Relaxed surfaces of Ga2Te3 (Imm2)

Miller indices refer to the conventional cell with roughly a = 4.2 Å, b = 12.7 Å, c = 6.0 Å. A slab's termination, or an adsorbate's site, needn't be the most stable one. Unless it was free, the lattice is the bulk crystal's, which may come from another functional.

A (130) slab (10 Ga and 15 Te atoms), relaxed in r2SCAN:
25
Lattice="6.1031 0 0 -3.0515 8.9078 0 0 0 29.0149" pbc="T T F"
Te 1.572 1.275 8.383
Te -1.45 4.755 8.414
Te 1.525 7.451 8.489
Ga 3.519 2.654 9.155
Ga 2.977 5.971 9.993
Ga -0.175 8.614 10.016
Te 4.447 1.468 11.381
Te 1.325 4.351 11.427
Te -1.778 7.459 11.755
Ga 2.987 2.982 12.968
Ga -0.027 5.974 13.058
Te 1.374 1.443 14.427
Te 1.524 7.434 14.507
Te 4.425 4.518 14.588
Ga -0.065 2.979 16.046
Ga -0.027 8.895 15.957
Te -1.778 7.409 17.26
Te 4.377 1.61 17.588
Te 1.395 4.492 17.634
Ga -0.175 6.255 18.999
Ga 2.977 8.897 19.022
Ga 0.467 3.307 19.86
Te 1.525 7.417 20.525
Te 1.601 1.206 20.601
Te -1.479 4.686 20.632

A (110) slab (8 Ga and 12 Te atoms), relaxed in r2SCAN:
20
Lattice="6.1031 0 0 -3.0515 6.6592 0 0 0 28.8877" pbc="T T F"
Te 1.461 3.439 7.083
Te 4.505 0.855 8.063
Ga 0.322 5.301 8.358
Ga 2.97 2.693 9.051
Te -1.723 4.833 9.938
Te 1.378 1.937 11.087
Ga -0.016 4.072 11.857
Te 1.536 6.048 12.388
Ga 3.04 1.316 13.079
Te 4.425 3.451 13.849
Te 1.373 0.58 15.039
Ga -0.012 2.715 15.808
Te 1.536 4.642 16.5
Ga -0.016 6.618 17.031
Te 4.429 2.094 17.801
Te -1.723 5.857 18.95
Ga -0.082 1.338 19.837
Ga 0.322 5.389 20.53
Te 1.453 3.176 20.825
Te 4.513 0.592 21.805

A (100) slab (12 Ga and 18 Te atoms), relaxed in r2SCAN:
30
Lattice="6.1031 0 0 0 12.6443 0 0 0 24.7189" pbc="T T F"
Te 1.025 6.322 6.348
Te 1.537 2.163 6.984
Te 1.537 10.481 6.984
Ga 0.27 4.256 7.604
Ga 0.27 8.389 7.604
Te 4.616 0 8.996
Ga 3.01 1.998 9.117
Ga 3.01 10.646 9.117
Te 4.388 4.329 9.298
Te 4.388 8.315 9.298
Te 1.53 6.322 11.195
Te 1.386 1.994 11.274
Te 1.386 10.65 11.274
Ga 6.095 4.262 11.375
Ga 6.095 8.382 11.375
Ga 3.043 2.06 13.344
Ga 3.043 10.585 13.344
Te 4.438 4.328 13.445
Te 4.438 8.316 13.445
Te 4.582 0 13.524
Te 1.337 1.993 15.421
Te 1.337 10.651 15.421
Ga 6.062 4.324 15.602
Ga 6.062 8.32 15.602
Te 1.564 6.322 15.723
Ga 3.322 2.067 17.115
Ga 3.322 10.578 17.115
Te 4.588 4.159 17.735
Te 4.588 8.485 17.735
Te 4.077 0 18.37

A (112) slab (12 Ga and 18 Te atoms), relaxed in r2SCAN with the first 10 atoms held:
30
Lattice="7.3251 0 0 -2.3933 9.1068 0 0 0 28.0891" pbc="T T F"
Te 0.079 6.711 11.97
Ga 6.074 4.384 12.084
Te 3.539 4.837 12.737
Ga 2.275 2.475 12.866
Te -0.131 2.743 13.7
Te 3.667 0.801 14.389
Ga -0.056 7.581 14.504
Te 4.734 8.034 15.157
Ga 3.47 5.671 15.285
Te 1.063 5.939 16.119
Te 4.876 0.622 6.923
Te 2.884 5.122 7.545
Te -0.576 7.489 7.94
Ga 2.279 7.529 8.267
Ga 5.218 5.441 8.389
Ga 4.87 1.375 9.389
Te -0.879 3.505 9.577
Te 2.361 1.703 10.3
Ga -1.218 8.4 10.356
Te 3.437 8.363 10.691
Te 4.862 4.001 16.774
Ga 3.57 1.691 16.95
Te 1.003 2.042 17.45
Ga 4.71 8.734 17.814
Te 2.253 9.104 18.537
Ga 4.7 4.996 19.301
Te -1.272 7.21 19.351
Ga 0.812 3.461 19.645
Te 2.344 5.294 20.349
Te 5.914 3.246 20.816
